Relaxed structures from a DFT study of these cases:
- a 2-atom Ag cluster on TiN(111), with a full layer of F in the places of the next N
- a single Ag adatom on TiN(111), with a full layer of F in the places of the next N
- a 3-atom Ag cluster on TiN(111), with a full layer of F in the places of the next N
- a 4-atom Ag cluster on TiN(111), with a full layer of F in the places of the next N
- a 5-atom Ag cluster on TiN(111), with a full layer of F in the places of the next N
- a 6-atom Ag cluster on TiN(111), with a full layer of F in the places of the next N

They can include metastable forms and reference structures, such as a clean host or a free molecule. Learned potentials proposed many of the starting structures, and made any amorphous part.

A slab (Ag5F12N36O12Ti48, net moment 0.7 μB), relaxed in RPBE with the first 48 atoms held:
113
Lattice="10.3475 0 0 -5.1737 8.9612 0 0 0 27.9" pbc="T T F"
O 1.725 0 2
O 6.898 0 2
O -0.862 1.494 2
O 4.311 1.494 2
O 1.725 2.987 2
O 6.898 2.987 2
O -0.862 4.481 2
O 4.311 4.481 2
O -3.449 5.974 2
O 1.725 5.974 2
O -0.862 7.468 2
O 4.311 7.468 2
Ti 3.449 0 2.95
Ti 8.623 0 2.95
Ti 0.862 1.494 2.95
Ti 6.036 1.494 2.95
Ti -1.725 2.987 2.95
Ti 3.449 2.987 2.95
Ti 0.862 4.481 2.95
Ti 6.036 4.481 2.95
Ti -1.725 5.974 2.95
Ti 3.449 5.974 2.95
Ti -4.312 7.468 2.95
Ti 0.862 7.468 2.95
N 0 0 4.17
N 5.174 0 4.17
N 2.587 1.494 4.17
N 7.761 1.494 4.17
N 0 2.987 4.17
N 5.174 2.987 4.17
N -2.587 4.481 4.17
N 2.587 4.481 4.17
N 0 5.974 4.17
N 5.174 5.974 4.17
N -2.587 7.468 4.17
N 2.587 7.468 4.17
Ti 1.725 0 5.389
Ti 6.898 0 5.389
Ti -0.862 1.494 5.389
Ti 4.311 1.494 5.389
Ti 1.725 2.987 5.389
Ti 6.898 2.987 5.389
Ti -0.862 4.481 5.389
Ti 4.311 4.481 5.389
Ti -3.449 5.974 5.389
Ti 1.725 5.974 5.389
Ti -0.862 7.468 5.389
Ti 4.311 7.468 5.389
N 3.448 0.002 6.658
N 0.865 1.494 6.658
N 6.036 1.494 6.666
N -1.726 2.989 6.658
N 3.448 2.985 6.658
N 0.863 4.481 6.667
N 6.039 4.481 6.658
N -1.726 5.972 6.658
N 3.448 5.976 6.658
N -4.311 7.468 6.666
N 0.865 7.468 6.658
N 3.448 8.959 6.658
Ti -0.006 0.009 7.923
Ti 2.588 1.494 7.927
Ti 7.771 1.493 7.924
Ti -0.005 2.978 7.923
Ti 5.167 2.996 7.923
Ti -2.586 4.481 7.927
Ti 2.598 4.48 7.923
Ti -0.006 5.983 7.923
Ti 5.168 5.965 7.923
Ti -2.576 7.467 7.924
Ti 2.588 7.468 7.926
Ti -0.006 8.953 7.922
N -0.863 1.494 9.116
N 4.311 4.48 9.116
N -0.863 7.468 9.116
N 1.729 0.008 9.177
N 4.302 1.494 9.173
N 1.729 2.979 9.176
N 6.903 2.995 9.177
N -0.871 4.481 9.173
N -3.444 5.967 9.175
N 1.729 5.982 9.177
N 4.303 7.468 9.173
N 1.729 8.953 9.175
Ti 8.648 0.04 10.275
Ti 0.813 1.495 10.275
Ti 6.033 1.492 10.269
Ti -1.698 2.947 10.275
Ti 3.474 3.027 10.274
Ti 0.859 4.479 10.269
Ti 5.988 4.482 10.274
Ti 3.475 5.935 10.274
Ti -1.7 6.013 10.274
Ti 0.814 7.47 10.274
Ti 6.033 7.467 10.27
Ti -1.698 8.922 10.273
F 2.587 1.494 11.527
F -2.586 4.481 11.526
F 2.587 7.468 11.525
F 5.178 0.011 11.601
F 7.748 1.493 11.595
F 0.008 2.999 11.603
F 5.179 2.977 11.6
F 2.575 4.481 11.599
F 0.007 5.964 11.601
F 5.181 5.984 11.604
F -2.599 7.468 11.598
F -5.167 8.95 11.601
Ag 5.48 0.196 15.631
Ag 6.183 2.935 15.627
Ag 8.164 0.968 15.812
Ag -1.504 3.626 15.788
Ag 2.299 7.27 15.796

A slab (Ag5F12N36O12Ti48, net moment 0.8 μB), relaxed in PBEsol with the first 48 atoms held:
113
Lattice="10.3475 0 0 -5.1737 8.9612 0 0 0 27.9" pbc="T T F"
O 1.725 0 2
O 6.898 0 2
O -0.862 1.494 2
O 4.311 1.494 2
O 1.725 2.987 2
O 6.898 2.987 2
O -0.862 4.481 2
O 4.311 4.481 2
O -3.449 5.974 2
O 1.725 5.974 2
O -0.862 7.468 2
O 4.311 7.468 2
Ti 3.449 0 2.95
Ti 8.623 0 2.95
Ti 0.862 1.494 2.95
Ti 6.036 1.494 2.95
Ti -1.725 2.987 2.95
Ti 3.449 2.987 2.95
Ti 0.862 4.481 2.95
Ti 6.036 4.481 2.95
Ti -1.725 5.974 2.95
Ti 3.449 5.974 2.95
Ti -4.312 7.468 2.95
Ti 0.862 7.468 2.95
N 0 0 4.17
N 5.174 0 4.17
N 2.587 1.494 4.17
N 7.761 1.494 4.17
N 0 2.987 4.17
N 5.174 2.987 4.17
N -2.587 4.481 4.17
N 2.587 4.481 4.17
N 0 5.974 4.17
N 5.174 5.974 4.17
N -2.587 7.468 4.17
N 2.587 7.468 4.17
Ti 1.725 0 5.389
Ti 6.898 0 5.389
Ti -0.862 1.494 5.389
Ti 4.311 1.494 5.389
Ti 1.725 2.987 5.389
Ti 6.898 2.987 5.389
Ti -0.862 4.481 5.389
Ti 4.311 4.481 5.389
Ti -3.449 5.974 5.389
Ti 1.725 5.974 5.389
Ti -0.862 7.468 5.389
Ti 4.311 7.468 5.389
N 3.448 0.001 6.611
N 8.622 -0.001 6.612
N 0.864 1.494 6.612
N 6.036 1.494 6.615
N -1.725 2.988 6.612
N 3.448 2.986 6.612
N 0.862 4.481 6.615
N 6.037 4.48 6.612
N -1.725 5.973 6.611
N 3.448 5.976 6.612
N -4.311 7.468 6.615
N 0.864 7.468 6.612
Ti -0.003 0.005 7.849
Ti -0.003 2.982 7.85
Ti 5.17 2.991 7.85
Ti -2.586 4.48 7.85
Ti 2.593 4.481 7.849
Ti -0.004 5.979 7.849
Ti 5.17 5.969 7.849
Ti -2.581 7.467 7.85
Ti 2.587 7.468 7.85
Ti -0.004 8.957 7.85
Ti 2.588 1.494 7.851
Ti 7.767 1.493 7.851
N -0.863 1.494 9.034
N 4.311 4.48 9.033
N -0.862 7.468 9.034
N 1.726 0.003 9.057
N 4.307 1.494 9.056
N 1.727 2.984 9.057
N 6.901 2.99 9.059
N -0.866 4.481 9.055
N -3.447 5.971 9.056
N 1.726 5.978 9.057
N 4.308 7.467 9.054
N 1.727 8.958 9.059
Ti 8.636 0.016 10.127
Ti 0.841 1.494 10.126
Ti 6.034 1.493 10.126
Ti -1.712 2.971 10.128
Ti 3.46 3.004 10.127
Ti 0.86 4.48 10.123
Ti 6.016 4.482 10.124
Ti -1.713 5.991 10.124
Ti 3.461 5.957 10.124
Ti 0.841 7.467 10.125
Ti 6.033 7.468 10.124
Ti -1.714 8.945 10.126
F 5.171 0 11.397
F 2.587 1.493 11.359
F 7.759 1.492 11.381
F 0.005 2.992 11.389
F 5.174 2.988 11.396
F -2.587 4.486 11.358
F 2.583 4.481 11.388
F 0.001 5.97 11.392
F 5.175 5.976 11.391
F -2.59 7.468 11.387
F 2.588 7.462 11.356
F -5.17 8.958 11.389
Ag 5.91 0.227 14.489
Ag 6.33 2.882 14.464
Ag -1.545 3.8 14.717
Ag 8.404 1.197 14.786
Ag 2.798 7.559 14.817

A slab (Ag5F12N36O12Ti48, net moment 0.8 μB), relaxed in RPBE with the first 48 atoms held:
113
Lattice="10.3475 0 0 -5.1737 8.9612 0 0 0 27.9" pbc="T T F"
O 1.725 0 2
O 6.898 0 2
O -0.862 1.494 2
O 4.311 1.494 2
O 1.725 2.987 2
O 6.898 2.987 2
O -0.862 4.481 2
O 4.311 4.481 2
O -3.449 5.974 2
O 1.725 5.974 2
O -0.862 7.468 2
O 4.311 7.468 2
Ti 3.449 0 2.95
Ti 8.623 0 2.95
Ti 0.862 1.494 2.95
Ti 6.036 1.494 2.95
Ti -1.725 2.987 2.95
Ti 3.449 2.987 2.95
Ti 0.862 4.481 2.95
Ti 6.036 4.481 2.95
Ti -1.725 5.974 2.95
Ti 3.449 5.974 2.95
Ti -4.312 7.468 2.95
Ti 0.862 7.468 2.95
N 0 0 4.17
N 5.174 0 4.17
N 2.587 1.494 4.17
N 7.761 1.494 4.17
N 0 2.987 4.17
N 5.174 2.987 4.17
N -2.587 4.481 4.17
N 2.587 4.481 4.17
N 0 5.974 4.17
N 5.174 5.974 4.17
N -2.587 7.468 4.17
N 2.587 7.468 4.17
Ti 1.725 0 5.389
Ti 6.898 0 5.389
Ti -0.862 1.494 5.389
Ti 4.311 1.494 5.389
Ti 1.725 2.987 5.389
Ti 6.898 2.987 5.389
Ti -0.862 4.481 5.389
Ti 4.311 4.481 5.389
Ti -3.449 5.974 5.389
Ti 1.725 5.974 5.389
Ti -0.862 7.468 5.389
Ti 4.311 7.468 5.389
N 3.449 0.001 6.661
N 8.623 0 6.658
N 0.863 1.493 6.659
N 6.036 1.495 6.66
N -1.725 2.988 6.661
N 3.45 2.987 6.658
N 0.862 4.482 6.66
N 6.036 4.48 6.659
N -1.724 5.974 6.658
N 3.448 5.975 6.661
N -4.312 7.469 6.66
N 0.863 7.467 6.658
Ti 10.344 0.002 7.925
Ti 2.585 1.498 7.925
Ti 7.763 1.49 7.925
Ti 0.002 2.985 7.923
Ti 5.171 2.989 7.926
Ti -2.588 4.485 7.925
Ti 2.589 4.476 7.923
Ti -0.003 5.977 7.925
Ti 5.176 5.972 7.923
Ti -2.586 7.464 7.925
Ti 2.586 7.471 7.926
Ti 0.002 8.959 7.923
N 1.726 8.96 9.15
N 1.723 0.002 9.171
N -0.861 1.491 9.154
N 4.31 1.497 9.164
N 1.726 2.986 9.15
N 6.897 2.989 9.17
N -0.863 4.483 9.165
N 4.312 4.479 9.153
N -3.448 5.973 9.15
N 1.723 5.976 9.17
N -0.862 7.465 9.153
N 4.31 7.471 9.165
Ti 8.614 0.009 10.27
Ti 0.856 1.509 10.269
Ti 6.039 1.478 10.27
Ti -1.716 2.978 10.269
Ti 3.442 2.997 10.269
Ti 0.867 4.467 10.268
Ti 6.03 4.496 10.268
Ti -1.732 5.983 10.269
Ti 3.458 5.966 10.269
Ti 0.855 7.484 10.27
Ti 6.04 7.453 10.269
Ti -1.712 8.953 10.269
F 5.17 0.003 11.597
F 2.588 1.491 11.571
F 7.758 1.498 11.587
F -0.002 2.991 11.595
F 5.174 2.987 11.569
F -2.586 4.478 11.573
F 2.586 4.484 11.589
F 0.001 5.971 11.57
F 5.171 5.975 11.595
F -2.588 7.471 11.586
F 2.586 7.464 11.571
F -5.172 8.96 11.565
Ag -0.245 8.957 15.447
Ag 4.928 2.737 15.462
Ag -0.216 6.217 15.454
Ag 0.489 7.55 17.75
Ag 5.647 1.405 17.754

A slab (Ag5F12N36O12Ti48, net moment 0.5 μB), relaxed in PBEsol with the first 48 atoms held:
113
Lattice="10.3475 0 0 -5.1737 8.9612 0 0 0 27.9" pbc="T T F"
O 1.725 0 2
O 6.898 0 2
O -0.862 1.494 2
O 4.311 1.494 2
O 1.725 2.987 2
O 6.898 2.987 2
O -0.862 4.481 2
O 4.311 4.481 2
O -3.449 5.974 2
O 1.725 5.974 2
O -0.862 7.468 2
O 4.311 7.468 2
Ti 3.449 0 2.95
Ti 8.623 0 2.95
Ti 0.862 1.494 2.95
Ti 6.036 1.494 2.95
Ti -1.725 2.987 2.95
Ti 3.449 2.987 2.95
Ti 0.862 4.481 2.95
Ti 6.036 4.481 2.95
Ti -1.725 5.974 2.95
Ti 3.449 5.974 2.95
Ti -4.312 7.468 2.95
Ti 0.862 7.468 2.95
N 0 0 4.17
N 5.174 0 4.17
N 2.587 1.494 4.17
N 7.761 1.494 4.17
N 0 2.987 4.17
N 5.174 2.987 4.17
N -2.587 4.481 4.17
N 2.587 4.481 4.17
N 0 5.974 4.17
N 5.174 5.974 4.17
N -2.587 7.468 4.17
N 2.587 7.468 4.17
Ti 1.725 0 5.389
Ti 6.898 0 5.389
Ti -0.862 1.494 5.389
Ti 4.311 1.494 5.389
Ti 1.725 2.987 5.389
Ti 6.898 2.987 5.389
Ti -0.862 4.481 5.389
Ti 4.311 4.481 5.389
Ti -3.449 5.974 5.389
Ti 1.725 5.974 5.389
Ti -0.862 7.468 5.389
Ti 4.311 7.468 5.389
N 3.449 0.001 6.614
N 8.624 0 6.611
N 0.864 1.493 6.612
N 6.035 1.494 6.614
N -1.725 2.987 6.613
N 3.45 2.987 6.611
N 0.862 4.482 6.613
N 6.036 4.479 6.612
N -1.724 5.973 6.611
N 3.449 5.976 6.613
N -4.311 7.469 6.613
N 0.862 7.467 6.613
Ti -0.001 0.002 7.848
Ti 2.589 1.498 7.849
Ti 7.761 1.49 7.849
Ti 0.002 2.985 7.849
Ti -2.587 4.482 7.849
Ti 2.589 4.479 7.849
Ti -0.002 5.977 7.849
Ti 5.176 5.972 7.848
Ti 5.171 2.988 7.85
Ti -2.583 7.464 7.85
Ti 2.585 7.472 7.85
Ti 0.001 8.959 7.851
N -0.862 1.492 9.046
N 1.728 2.985 9.041
N 4.313 4.478 9.047
N -3.446 5.974 9.041
N 1.725 8.96 9.046
N 1.726 0.001 9.058
N 4.312 1.496 9.06
N 6.896 2.987 9.06
N -0.862 4.483 9.056
N 1.723 5.977 9.06
N -0.861 7.466 9.051
N 4.311 7.47 9.054
Ti 8.62 0.007 10.125
Ti 0.858 1.504 10.123
Ti 6.043 1.483 10.125
Ti -1.717 2.981 10.123
Ti 3.438 2.994 10.125
Ti 0.868 4.464 10.12
Ti 6.035 4.498 10.12
Ti -1.735 5.98 10.125
Ti 3.458 5.967 10.124
Ti 0.861 7.479 10.125
Ti 6.039 7.457 10.123
Ti -1.722 8.955 10.127
F 0.004 -0.001 11.371
F 5.179 0.002 11.424
F 2.587 1.493 11.379
F 7.761 1.496 11.39
F 0.001 2.99 11.392
F 5.182 3.002 11.405
F 2.58 4.486 11.394
F 7.756 4.477 11.384
F 0.009 5.958 11.405
F 5.175 5.974 11.392
F -2.588 7.469 11.388
F 2.589 7.466 11.379
Ag 5.941 2.643 14.013
Ag 0.786 6.316 14.005
Ag 0.71 8.96 14.029
Ag 6.828 1.355 16.13
Ag 1.664 7.605 16.125

A slab (Ag6F12N36O12Ti48), relaxed in r2SCAN+rVV10 with the first 48 atoms held:
114
Lattice="10.3475 0 0 -5.1737 8.9612 0 0 0 27.9" pbc="T T F"
O 1.725 0 2
O 6.898 0 2
O -0.862 1.494 2
O 4.311 1.494 2
O 1.725 2.987 2
O 6.898 2.987 2
O -0.862 4.481 2
O 4.311 4.481 2
O -3.449 5.974 2
O 1.725 5.974 2
O -0.862 7.468 2
O 4.311 7.468 2
Ti 3.449 0 2.95
Ti 8.623 0 2.95
Ti 0.862 1.494 2.95
Ti 6.036 1.494 2.95
Ti -1.725 2.987 2.95
Ti 3.449 2.987 2.95
Ti 0.862 4.481 2.95
Ti 6.036 4.481 2.95
Ti -1.725 5.974 2.95
Ti 3.449 5.974 2.95
Ti -4.312 7.468 2.95
Ti 0.862 7.468 2.95
N 0 0 4.17
N 5.174 0 4.17
N 2.587 1.494 4.17
N 7.761 1.494 4.17
N 0 2.987 4.17
N 5.174 2.987 4.17
N -2.587 4.481 4.17
N 2.587 4.481 4.17
N 0 5.974 4.17
N 5.174 5.974 4.17
N -2.587 7.468 4.17
N 2.587 7.468 4.17
Ti 1.725 0 5.389
Ti 6.898 0 5.389
Ti -0.862 1.494 5.389
Ti 4.311 1.494 5.389
Ti 1.725 2.987 5.389
Ti 6.898 2.987 5.389
Ti -0.862 4.481 5.389
Ti 4.311 4.481 5.389
Ti -3.449 5.974 5.389
Ti 1.725 5.974 5.389
Ti -0.862 7.468 5.389
Ti 4.311 7.468 5.389
N 3.45 0 6.624
N 8.623 0 6.625
N 0.863 1.493 6.625
N 6.037 1.494 6.625
N -1.725 2.987 6.625
N 3.449 2.987 6.624
N 0.862 4.48 6.624
N 6.036 4.481 6.624
N -1.725 5.974 6.623
N 3.448 5.975 6.625
N -4.311 7.468 6.625
N 0.863 7.468 6.625
Ti 5.175 0 7.873
Ti 10.346 0 7.874
Ti 2.587 1.494 7.873
Ti 7.762 1.493 7.875
Ti -0.001 2.986 7.875
Ti 5.172 2.987 7.875
Ti -2.587 4.48 7.872
Ti 2.588 4.48 7.873
Ti 0 5.974 7.873
Ti 5.173 5.975 7.873
Ti -2.586 7.468 7.873
Ti 2.587 7.469 7.876
N 6.9 0.002 9.084
N -0.862 1.492 9.081
N 4.314 1.497 9.079
N 1.726 2.983 9.08
N 6.899 2.989 9.085
N -0.862 4.479 9.078
N 4.307 4.481 9.078
N 1.723 5.974 9.086
N 6.896 5.974 9.079
N -0.862 7.469 9.078
N 4.308 7.468 9.082
N -3.448 8.959 9.085
Ti 3.457 0.006 10.166
Ti 8.625 0.002 10.171
Ti 0.862 1.493 10.17
Ti 6.035 1.494 10.171
Ti -1.72 2.986 10.171
Ti 3.45 2.987 10.171
Ti 0.863 4.473 10.167
Ti 6.027 4.484 10.166
Ti -1.724 5.973 10.159
Ti 3.452 5.972 10.171
Ti 0.858 7.473 10.171
Ti 6.03 7.464 10.171
F 5.173 0.009 11.427
F 10.345 0.002 11.436
F 2.586 1.492 11.421
F 7.761 1.49 11.435
F 0.008 2.982 11.426
F 5.175 2.988 11.422
F 2.586 4.482 11.422
F 7.749 4.488 11.399
F -0.004 5.963 11.399
F 5.169 5.971 11.429
F -2.577 7.469 11.396
F 2.594 7.47 11.433
Ag 1.27 7.192 14.143
Ag 8.34 3.026 14.198
Ag -3.995 7.964 14.234
Ag -0.334 5.08 14.344
Ag -3.047 5.479 14.342
Ag -1.348 7.63 14.327

A slab (Ag6F12N36O12Ti48), relaxed in r2SCAN+rVV10 with the first 48 atoms held:
114
Lattice="10.3475 0 0 -5.1737 8.9612 0 0 0 27.9" pbc="T T F"
O 1.725 0 2
O 6.898 0 2
O -0.862 1.494 2
O 4.311 1.494 2
O 1.725 2.987 2
O 6.898 2.987 2
O -0.862 4.481 2
O 4.311 4.481 2
O -3.449 5.974 2
O 1.725 5.974 2
O -0.862 7.468 2
O 4.311 7.468 2
Ti 3.449 0 2.95
Ti 8.623 0 2.95
Ti 0.862 1.494 2.95
Ti 6.036 1.494 2.95
Ti -1.725 2.987 2.95
Ti 3.449 2.987 2.95
Ti 0.862 4.481 2.95
Ti 6.036 4.481 2.95
Ti -1.725 5.974 2.95
Ti 3.449 5.974 2.95
Ti -4.312 7.468 2.95
Ti 0.862 7.468 2.95
N 0 0 4.17
N 5.174 0 4.17
N 2.587 1.494 4.17
N 7.761 1.494 4.17
N 0 2.987 4.17
N 5.174 2.987 4.17
N -2.587 4.481 4.17
N 2.587 4.481 4.17
N 0 5.974 4.17
N 5.174 5.974 4.17
N -2.587 7.468 4.17
N 2.587 7.468 4.17
Ti 1.725 0 5.389
Ti 6.898 0 5.389
Ti -0.862 1.494 5.389
Ti 4.311 1.494 5.389
Ti 1.725 2.987 5.389
Ti 6.898 2.987 5.389
Ti -0.862 4.481 5.389
Ti 4.311 4.481 5.389
Ti -3.449 5.974 5.389
Ti 1.725 5.974 5.389
Ti -0.862 7.468 5.389
Ti 4.311 7.468 5.389
N 8.622 0.001 6.624
N 0.862 1.493 6.629
N 6.038 1.494 6.624
N 3.448 2.989 6.624
N 8.622 2.985 6.624
N 0.863 4.48 6.624
N 6.036 4.48 6.628
N -1.726 5.976 6.623
N 3.448 5.972 6.624
N -4.31 7.468 6.624
N 0.862 7.467 6.629
N -1.726 8.96 6.624
Ti 5.17 0.006 7.873
Ti 2.594 1.494 7.875
Ti 7.762 1.494 7.873
Ti -0.005 2.992 7.875
Ti 5.17 2.982 7.875
Ti -2.58 4.48 7.874
Ti 2.587 4.48 7.873
Ti -0.004 5.969 7.874
Ti 5.17 5.98 7.875
Ti -2.587 7.469 7.873
Ti 2.594 7.467 7.874
Ti 5.17 8.955 7.875
N 6.905 0.003 9.089
N 4.313 1.496 9.057
N 9.479 1.492 9.088
N 1.726 2.993 9.091
N 6.903 2.981 9.09
N -0.866 4.481 9.057
N 4.303 4.48 9.088
N -3.445 5.982 9.091
N 1.724 5.968 9.088
N -0.868 7.472 9.086
N 4.312 7.465 9.057
N -3.444 8.958 9.09
Ti 3.467 0.028 10.17
Ti 0.859 1.493 10.169
Ti 6.01 1.489 10.168
Ti -1.707 3.008 10.172
Ti 3.463 2.964 10.173
Ti 0.828 4.482 10.171
Ti 6.034 4.48 10.163
Ti -1.705 5.957 10.168
Ti 3.458 5.997 10.168
Ti 0.859 7.467 10.17
Ti 6.008 7.472 10.173
Ti 3.468 8.934 10.171
F 0.005 0.013 11.444
F 2.574 1.491 11.44
F 7.765 1.479 11.389
F 0.009 2.977 11.443
F 5.186 2.986 11.417
F -2.593 4.492 11.413
F 2.571 4.484 11.389
F 0.004 5.981 11.434
F 5.168 5.965 11.417
F -2.576 7.479 11.388
F 2.579 7.467 11.431
F 0.005 8.955 11.434
Ag 8.371 2.511 14.209
Ag 3.157 3.517 14.221
Ag -3.712 7.53 14.218
Ag 5.753 2.966 14.356
Ag -2.797 5.034 14.356
Ag 4.861 5.558 14.36

A slab (Ag6F12N36O12Ti48), relaxed in r2SCAN+rVV10 with the first 48 atoms held:
114
Lattice="10.3475 0 0 -5.1737 8.9612 0 0 0 27.9" pbc="T T F"
O 1.725 0 2
O 6.898 0 2
O -0.862 1.494 2
O 4.311 1.494 2
O 1.725 2.987 2
O 6.898 2.987 2
O -0.862 4.481 2
O 4.311 4.481 2
O -3.449 5.974 2
O 1.725 5.974 2
O -0.862 7.468 2
O 4.311 7.468 2
Ti 3.449 0 2.95
Ti 8.623 0 2.95
Ti 0.862 1.494 2.95
Ti 6.036 1.494 2.95
Ti -1.725 2.987 2.95
Ti 3.449 2.987 2.95
Ti 0.862 4.481 2.95
Ti 6.036 4.481 2.95
Ti -1.725 5.974 2.95
Ti 3.449 5.974 2.95
Ti -4.312 7.468 2.95
Ti 0.862 7.468 2.95
N 0 0 4.17
N 5.174 0 4.17
N 2.587 1.494 4.17
N 7.761 1.494 4.17
N 0 2.987 4.17
N 5.174 2.987 4.17
N -2.587 4.481 4.17
N 2.587 4.481 4.17
N 0 5.974 4.17
N 5.174 5.974 4.17
N -2.587 7.468 4.17
N 2.587 7.468 4.17
Ti 1.725 0 5.389
Ti 6.898 0 5.389
Ti -0.862 1.494 5.389
Ti 4.311 1.494 5.389
Ti 1.725 2.987 5.389
Ti 6.898 2.987 5.389
Ti -0.862 4.481 5.389
Ti 4.311 4.481 5.389
Ti -3.449 5.974 5.389
Ti 1.725 5.974 5.389
Ti -0.862 7.468 5.389
Ti 4.311 7.468 5.389
N 3.45 0 6.621
N 8.623 0.003 6.624
N 0.863 1.495 6.629
N 6.039 1.494 6.623
N -1.725 2.987 6.622
N 3.448 2.991 6.623
N 0.865 4.482 6.623
N 6.037 4.482 6.629
N -1.725 5.977 6.623
N 3.449 5.974 6.622
N -4.309 7.469 6.623
N 0.864 7.469 6.63
Ti 5.17 0.007 7.873
Ti 2.595 1.493 7.871
Ti 7.763 1.496 7.87
Ti -0.005 2.995 7.872
Ti 5.17 2.982 7.871
Ti -2.578 4.48 7.873
Ti 2.589 4.485 7.872
Ti -0.003 5.969 7.871
Ti 5.169 5.982 7.872
Ti -2.585 7.471 7.87
Ti 2.596 7.467 7.875
Ti 5.17 8.956 7.873
N 6.902 0.008 9.096
N 4.311 1.491 9.052
N 9.479 1.496 9.092
N 1.73 2.997 9.094
N 6.906 2.98 9.087
N -0.863 4.482 9.053
N 4.305 4.482 9.091
N -3.447 5.98 9.093
N 1.73 5.969 9.093
N -0.87 7.47 9.092
N 4.312 7.468 9.059
N -3.445 8.957 9.087
Ti 3.46 0.028 10.171
Ti 0.865 1.496 10.165
Ti 6.002 1.504 10.169
Ti -1.707 3.017 10.173
Ti 3.474 2.957 10.171
Ti 0.826 4.486 10.171
Ti 6.037 4.471 10.166
Ti -1.708 5.95 10.17
Ti 3.465 6.001 10.173
Ti 0.862 7.464 10.17
Ti 6.01 7.474 10.17
Ti 3.468 8.936 10.174
F 0.019 0.022 11.443
F 5.175 -0.001 11.43
F 2.576 1.5 11.435
F 7.754 1.504 11.391
F 0.011 2.98 11.435
F 5.181 2.997 11.445
F 2.584 4.468 11.389
F 7.749 4.486 11.433
F -0.009 5.985 11.446
F 5.197 5.961 11.431
F -2.585 7.468 11.39
F 2.582 7.469 11.42
Ag 7.033 0.5 14.073
Ag 2.362 5.02 14.143
Ag 0.483 7.053 14.091
Ag 4.88 6.156 14.22
Ag 4.569 8.903 14.164
Ag 2.793 7.337 15.371

A slab (Ag6F12N36O12Ti48), relaxed in r2SCAN+rVV10 with the first 48 atoms held:
114
Lattice="10.3475 0 0 -5.1737 8.9612 0 0 0 27.9" pbc="T T F"
O 1.725 0 2
O 6.898 0 2
O -0.862 1.494 2
O 4.311 1.494 2
O 1.725 2.987 2
O 6.898 2.987 2
O -0.862 4.481 2
O 4.311 4.481 2
O -3.449 5.974 2
O 1.725 5.974 2
O -0.862 7.468 2
O 4.311 7.468 2
Ti 3.449 0 2.95
Ti 8.623 0 2.95
Ti 0.862 1.494 2.95
Ti 6.036 1.494 2.95
Ti -1.725 2.987 2.95
Ti 3.449 2.987 2.95
Ti 0.862 4.481 2.95
Ti 6.036 4.481 2.95
Ti -1.725 5.974 2.95
Ti 3.449 5.974 2.95
Ti -4.312 7.468 2.95
Ti 0.862 7.468 2.95
N 0 0 4.17
N 5.174 0 4.17
N 2.587 1.494 4.17
N 7.761 1.494 4.17
N 0 2.987 4.17
N 5.174 2.987 4.17
N -2.587 4.481 4.17
N 2.587 4.481 4.17
N 0 5.974 4.17
N 5.174 5.974 4.17
N -2.587 7.468 4.17
N 2.587 7.468 4.17
Ti 1.725 0 5.389
Ti 6.898 0 5.389
Ti -0.862 1.494 5.389
Ti 4.311 1.494 5.389
Ti 1.725 2.987 5.389
Ti 6.898 2.987 5.389
Ti -0.862 4.481 5.389
Ti 4.311 4.481 5.389
Ti -3.449 5.974 5.389
Ti 1.725 5.974 5.389
Ti -0.862 7.468 5.389
Ti 4.311 7.468 5.389
N 3.449 0 6.623
N 8.623 0.001 6.624
N 0.863 1.494 6.626
N 6.037 1.493 6.624
N -1.725 2.987 6.624
N 3.448 2.988 6.624
N 0.863 4.481 6.625
N 6.037 4.481 6.626
N -1.724 5.974 6.624
N 3.449 5.973 6.623
N -4.311 7.468 6.624
N 0.862 7.468 6.626
Ti -0.001 -0.001 7.875
Ti 5.171 0.002 7.874
Ti 2.588 1.493 7.876
Ti 7.762 1.495 7.875
Ti -0.002 2.989 7.873
Ti 5.173 2.986 7.869
Ti -2.584 4.479 7.876
Ti 2.587 4.482 7.875
Ti -0.001 5.973 7.877
Ti 5.172 5.976 7.875
Ti -2.585 7.469 7.868
Ti 2.589 7.466 7.869
N 6.9 0.005 9.082
N 4.309 1.491 9.072
N 9.482 1.493 9.084
N 1.727 2.989 9.088
N 6.9 2.986 9.086
N -0.864 4.482 9.079
N 4.306 4.483 9.08
N -3.448 5.973 9.083
N 1.726 5.973 9.086
N -0.862 7.467 9.08
N 4.314 7.468 9.072
N -3.448 8.96 9.086
Ti 0.857 1.497 10.17
Ti 6.021 1.498 10.17
Ti -1.715 2.991 10.172
Ti 3.464 2.979 10.167
Ti 0.852 4.479 10.171
Ti 6.025 4.476 10.166
Ti -1.723 5.977 10.168
Ti 3.454 5.988 10.17
Ti 0.867 7.473 10.166
Ti 6.032 7.465 10.168
Ti 3.453 8.948 10.166
Ti -1.718 8.96 10.168
F 2.592 1.485 11.42
F 7.753 1.482 11.412
F 0.001 2.989 11.417
F 5.175 2.992 11.436
F 2.601 4.482 11.414
F 7.743 4.487 11.422
F 0.002 5.993 11.428
F 5.176 5.971 11.425
F -2.588 7.47 11.421
F 2.583 7.471 11.43
F 0.003 8.959 11.425
F 5.176 8.952 11.423
Ag 1.255 1.137 14.114
Ag 8.84 1.26 14.113
Ag 2.208 3.732 14.132
Ag -2.252 3.917 14.162
Ag 0.046 5.446 14.177
Ag -0.044 3.08 15.388
